Relaxed structures from a DFT study of the aqueous equilibrium [Ru(H2O)6]³⁺ + C2H3N3 ⇌ [Ru(C2H3N3)(H2O)5]³⁺ + H2O; ligand, in any protonation state: 1,2,3-triazole

They can include metastable forms and fragments. Learned potentials proposed many of the starting structures.

A dissolved species (2 C, 13 H, 3 N, 5 O and 1 Ru atoms, charge +3, doublet), relaxed in B3LYP-D4 in a continuum of water:
24
pbc="F F F"
Ru -0.649 -0.194 0.076
C 3.162 1.491 -0.437
C 1.796 1.492 -0.734
N 1.252 0.48 -0.04
N 2.26 -0.083 0.63
N 3.411 0.489 0.42
H 3.95 2.149 -0.794
H 1.199 2.135 -1.376
O -0.294 -1.406 -1.508
O -2.577 -0.891 0.226
O -0.986 1.048 1.641
O -1.319 1.316 -1.2
O 0.05 -1.676 1.38
H -0.885 -1.335 -2.28
H -0.987 0.677 2.542
H -0.331 -1.639 2.276
H -3.194 -0.712 -0.507
H -2.288 1.414 -1.222
H 2.112 -0.891 1.243
H -0.097 -2.586 1.065
H -2.706 -1.817 0.501
H -1.723 1.682 1.571
H -0.112 -2.349 -1.346
H -1.042 1.207 -2.128

A dissolved species (2 C, 13 H, 3 N, 5 O and 1 Ru atoms, charge +3, doublet), relaxed in B3LYP-D4 in a continuum of water:
24
pbc="F F F"
Ru -0.639 0.452 -0.452
C 2.797 -1.554 0.762
C 1.989 -1.948 1.813
N 0.794 -1.366 1.576
N 0.803 -0.653 0.475
N 2.016 -0.773 -0.009
H 3.835 -1.767 0.519
H 2.168 -2.577 2.682
O -2.121 0.116 1.032
O -2.074 1.562 -1.509
O 0.722 0.728 -1.769
O -1.382 -1.217 -1.395
O -0.091 2.128 0.609
H -1.91 -1.032 -2.194
H 0.853 2.237 0.824
H -1.709 2.173 -2.174
H -1.861 0.209 1.964
H 0.419 1.214 -2.555
H 2.209 -0.276 -0.896
H -2.95 0.616 0.928
H -0.065 -1.425 2.136
H -0.386 2.971 0.217
H -2.663 2.101 -0.951
H -0.754 -1.923 -1.632

A dissolved species (2 C, 13 H, 3 N, 5 O and 1 Ru atoms, charge +3, doublet), relaxed in B3LYP-D4 in a continuum of water:
24
pbc="F F F"
Ru 0.351 -0.343 0.478
C -2.177 1.837 -2.071
C -2.021 0.935 -1.014
N -0.7 0.783 -0.832
N -0.116 1.563 -1.744
N -0.961 2.206 -2.5
H -3.087 2.223 -2.525
H -2.75 0.412 -0.4
O -1.398 -1.025 1.389
O 2.087 0.401 -0.424
O 0.365 1.2 1.789
O 1.452 -1.47 1.8
O 0.298 -1.883 -0.836
H 0.903 1.63 -1.82
H -1.25 -1.535 2.205
H -1.959 -1.586 0.823
H 2.644 -0.279 -0.846
H 2.674 0.89 0.181
H 1.16 1.76 1.858
H 0.028 1.037 2.689
H 2.369 -1.686 1.55
H 1.049 -2.278 2.165
H -0.038 -2.742 -0.52
H 1.079 -2.048 -1.395

A dissolved species (2 C, 13 H, 3 N, 5 O and 1 Ru atoms, charge +3, doublet), relaxed in B3LYP-D4 in a continuum of water:
24
pbc="F F F"
Ru -0.561 -0.258 -0.283
C 2.988 1.52 1.084
C 2.089 1.273 0.042
N 1.1 0.527 0.56
N 1.413 0.349 1.844
N 2.528 0.925 2.195
H 3.917 2.084 1.079
H 2.096 1.573 -1.002
O 0.025 0.428 -2.166
O -1.082 -0.955 1.621
O -2.277 -1.041 -1.1
O -1.537 1.487 0.062
O 0.44 -1.983 -0.639
H 0.809 -0.187 2.475
H -0.155 1.373 -2.319
H -0.387 -0.046 -2.911
H -1.206 -1.921 1.677
H -1.892 -0.559 1.991
H -2.653 -1.84 -0.689
H -2.326 -1.154 -2.066
H -1.964 1.924 -0.698
H -2.146 1.54 0.822
H 0.466 -2.326 -1.55
H 0.314 -2.734 -0.031

A dissolved species (2 C, 13 H, 3 N, 5 O and 1 Ru atoms, charge +3, doublet), relaxed in B3LYP-D4 in a continuum of water:
24
pbc="F F F"
Ru 0.718 -0.435 0.072
C -3.086 1.161 -0.712
C -2.07 0.286 -1.039
N -1.073 0.506 -0.138
N -1.407 1.445 0.713
N -2.616 1.834 0.362
H -4.065 1.349 -1.144
H -1.992 -0.456 -1.828
O 2.55 -1.455 0.392
O 1.721 1.274 -0.349
O 0.817 -0.961 -1.899
O -0.241 -2.182 0.448
O 0.633 0.042 2.043
H 0.414 -0.377 -2.568
H 0.072 0.813 2.262
H 1.387 2.132 -0.028
H -1.069 -2.169 0.961
H 3.133 -1.541 -0.383
H -3.081 2.574 0.894
H 1.687 -1.233 -2.243
H 1.474 0.124 2.529
H 3.101 -1.069 1.096
H 2.687 1.26 -0.218
H 0.305 -2.92 0.776

A dissolved species (2 C, 13 H, 3 N, 5 O and 1 Ru atoms, charge +3, doublet), relaxed in B3LYP-D4 in a continuum of water:
24
pbc="F F F"
Ru -0.838 0.048 0.099
C 3.183 -0.856 -0.72
C 1.881 -1.278 -0.542
N 1.155 -0.163 -0.253
N 1.917 0.903 -0.246
N 3.132 0.48 -0.527
H 4.103 -1.383 -0.958
H 1.436 -2.267 -0.598
O -1.246 -0.458 -1.821
O -0.482 0.501 2.042
O -0.631 1.99 -0.451
O -1.089 -1.912 0.613
O -2.921 0.325 0.398
H 3.901 1.154 -0.574
H -2.158 -0.312 -2.132
H -0.639 -0.178 -2.531
H 0.308 1.017 2.286
H -1.234 0.842 2.561
H 0.277 2.348 -0.377
H -1.255 2.643 -0.085
H -1.933 -2.153 1.037
H -0.378 -2.37 1.097
H -3.183 1.252 0.541
H -3.305 -0.174 1.14

A dissolved species (2 C, 13 H, 3 N, 5 O and 1 Ru atoms, charge +3, doublet), relaxed in B3LYP-D4 in a continuum of water:
24
pbc="F F F"
Ru -0.705 0.289 -0.229
C 2.972 -1.474 0.692
C 1.869 -1.379 -0.129
N 1.078 -0.409 0.41
N 1.619 0.09 1.497
N 2.752 -0.551 1.658
H 3.861 -2.099 0.667
H 1.599 -1.918 -1.032
O -0.628 -0.9 -1.949
O -0.834 1.435 1.508
O -1.634 -1.219 0.754
O -2.518 1.038 -0.882
O 0.258 1.778 -1.21
H -2.286 -1.76 0.273
H -3.14 1.372 -0.211
H -1.437 -1.424 -2.097
H 0.005 1.428 2.011
H 0.357 2.638 -0.762
H 3.351 -0.32 2.456
H -0.485 -0.398 -2.771
H -1.99 -1.031 1.642
H 0.02 1.944 -2.14
H -3.027 0.498 -1.512
H -1.057 2.372 1.357

A dissolved species (2 C, 13 H, 3 N, 5 O and 1 Ru atoms, charge +3, doublet), relaxed in B3LYP-D4 in a continuum of water:
24
pbc="F F F"
Ru 0.722 -0.435 0.028
C -2.68 1.878 -0.824
C -1.625 1.106 -1.264
N -0.962 0.693 -0.149
N -1.534 1.158 0.934
N -2.564 1.868 0.523
H -3.471 2.411 -1.344
H -1.311 0.829 -2.267
O 2.522 -1.536 0.257
O 0.528 -1.256 -1.834
O -0.349 -1.969 0.806
O 1.822 1.055 -0.799
O 0.965 0.392 1.866
H -0.365 -1.458 -2.168
H 2.791 0.952 -0.779
H 0.157 -2.72 1.167
H 2.789 -1.673 1.184
H 1.442 -0.125 2.541
H 2.523 -2.421 -0.15
H 1.092 -2.025 -2.035
H -3.164 2.33 1.21
H -1.088 -1.787 1.415
H 0.146 0.749 2.266
H 1.613 1.982 -0.582

A dissolved species (2 C, 13 H, 3 N, 5 O and 1 Ru atoms, charge +3, doublet), relaxed in B3LYP-D4 in a continuum of water:
24
pbc="F F F"
Ru 0.114 -0.761 0.341
C -0.128 3.244 -0.896
C 0.317 2.299 0.006
N -0.104 1.094 -0.465
N -0.774 1.235 -1.582
N -0.785 2.528 -1.835
H -0.032 4.326 -0.938
H 0.888 2.402 0.924
O 0.322 -2.722 1.126
O -1.56 -1.294 -0.677
O 1.776 -0.249 1.412
O -1.021 -0.212 1.928
O 1.294 -1.341 -1.201
H -1.257 2.874 -2.674
H -0.485 -3.264 1.068
H 0.6 -2.762 2.059
H -1.767 -0.733 -1.452
H -1.657 -2.228 -0.938
H 2.389 0.415 1.049
H 2.318 -0.983 1.756
H -1.785 0.378 1.792
H -1.292 -0.916 2.546
H 1.1 -1.041 -2.108
H 1.53 -2.287 -1.242

A dissolved species (2 C, 13 H, 3 N, 5 O and 1 Ru atoms, charge +3, doublet), relaxed in B3LYP-D4 in a continuum of water:
24
pbc="F F F"
Ru 0.295 0.732 0.304
C -1.024 -2.803 -1.531
C -0.698 -1.466 -1.614
N -0.345 -1.079 -0.357
N -0.43 -2.081 0.483
N -0.838 -3.112 -0.228
H -1.36 -3.528 -2.268
H -0.693 -0.783 -2.459
O -1.25 0.81 1.618
O 1.451 -0.223 1.667
O -0.826 1.728 -1.068
O 0.993 2.581 1.086
O 1.857 0.707 -0.99
H -0.978 -4.016 0.231
H -1.161 1.426 2.369
H -1.628 -0.021 1.961
H 1.157 -1.109 1.957
H 1.732 0.28 2.454
H -1.691 1.368 -1.336
H -0.933 2.688 -0.94
H 1.879 2.841 0.778
H 0.419 3.349 0.914
H 2.241 1.566 -1.246
H 1.828 0.143 -1.785

A dissolved species (2 C, 13 H, 3 N, 5 O and 1 Ru atoms, charge +3, doublet), relaxed in B3LYP-D4 in a continuum of water:
24
pbc="F F F"
Ru -0.096 0.59 -0.529
C 0.127 -2.675 2.074
C -0.452 -2.057 0.986
N 0.187 -0.862 0.845
N 1.111 -0.71 1.766
N 1.068 -1.798 2.497
H -0.049 -3.63 2.561
H -1.251 -2.374 0.324
O 1.558 1.599 0.248
O -0.384 2.094 -1.915
O -1.726 -0.43 -1.356
O 1.153 -0.394 -1.786
O -1.341 1.537 0.759
H 1.711 -1.899 3.288
H 1.393 2.535 0.461
H 1.88 1.181 1.072
H -0.81 1.854 -2.758
H 0.371 2.673 -2.123
H -2.559 0.075 -1.332
H -1.598 -0.682 -2.289
H 2.074 -0.082 -1.85
H 0.84 -0.61 -2.683
H -0.981 2.266 1.296
H -2.225 1.799 0.443

A dissolved species with 12 outer waters (2 C, 37 H, 3 N, 17 O and 1 Ru atoms, charge +3, doublet), relaxed in B3LYP-D4 in a continuum of water:
60
pbc="F F F"
Ru 0.649 -0.636 0.416
C 4.125 -2.109 2.255
C 3.089 -2.272 1.359
N 2.342 -1.136 1.429
N 2.854 -0.298 2.304
N 3.923 -0.885 2.796
H 4.959 -2.745 2.539
H 2.838 -3.092 0.694
O 0.864 -2.269 -0.887
O 0.415 0.973 1.741
O -0.456 -1.79 1.688
O -1.056 -0.089 -0.566
O 1.778 0.481 -0.843
H -0.99 -2.48 1.209
H -1.711 0.439 -0.028
H 0.209 -2.966 -0.654
H 1.258 1.154 2.197
H 2.077 1.375 -0.489
H 4.501 -0.388 3.524
H 0.65 -2.032 -1.835
H -1.049 -1.267 2.298
H 1.379 0.652 -1.749
H -1.557 -0.788 -1.082
H 0.136 1.815 1.288
O -3.729 1.789 -1.702
H -3.98 0.966 -2.175
H -3.609 1.528 -0.769
O 5.459 0.361 4.686
H 4.988 0.555 5.513
H 5.818 1.217 4.4
O 0.111 -1.615 -3.359
H 0.538 -2.017 -4.13
H 0.27 -0.641 -3.422
O -2.716 1.35 0.928
H -2.148 2.136 1.014
H -2.619 0.87 1.78
O 0.601 1.046 -3.133
H -0.109 1.68 -2.846
H 1.138 1.516 -3.79
O -1.25 2.76 -2.138
H -1.343 3.574 -2.656
H -2.173 2.39 -2.051
O -0.308 3.17 0.388
H -0.673 3.077 -0.532
H -0.644 4.007 0.741
O 2.425 2.899 -0.045
H 2.899 2.922 0.801
H 1.505 3.179 0.167
O -1.895 -0.109 3.159
H -1.164 0.492 3.385
H -2.333 -0.328 3.997
O -2.272 -1.921 -2.027
H -1.563 -1.923 -2.708
H -3.071 -1.522 -2.445
O -1.43 -3.551 -0.028
H -1.791 -4.443 0.081
H -1.944 -3.11 -0.745
O -4.439 -0.572 -3.069
H -5.322 -0.907 -2.842
H -4.449 -0.474 -4.035
